Relaxed crystal structures

ZnIn2SnO6 (Ibca), relaxed in r2SCAN+rVV10:
{"group": "Ibca", "cell": {"a": 9.87, "b": 9.936, "c": 10.002}, "sites": [["Zn", "8b", 0.25, 0.25, 0.25], ["Sn", "8c", 0.4625, 0, 0.25], ["In", "8d", 0.25, 0.4676, 0], ["In", "8e", 0, 0.25, 0.4637], ["O", "16f", 0.3947, 0.1493, 0.38], ["O", "16f", 0.3859, 0.3944, 0.1579], ["O", "16f", 0.1587, 0.3805, 0.3818]]}

InBO3 (R-3c), relaxed in r2SCAN+rVV10:
{"group": "R-3c", "cell": {"a": 4.835, "c": 15.419}, "sites": [["In", "6b", 0, 0, 0], ["B", "6a", 0, 0, 0.25], ["O", "18e", 0.2846, 0, 0.25]]}
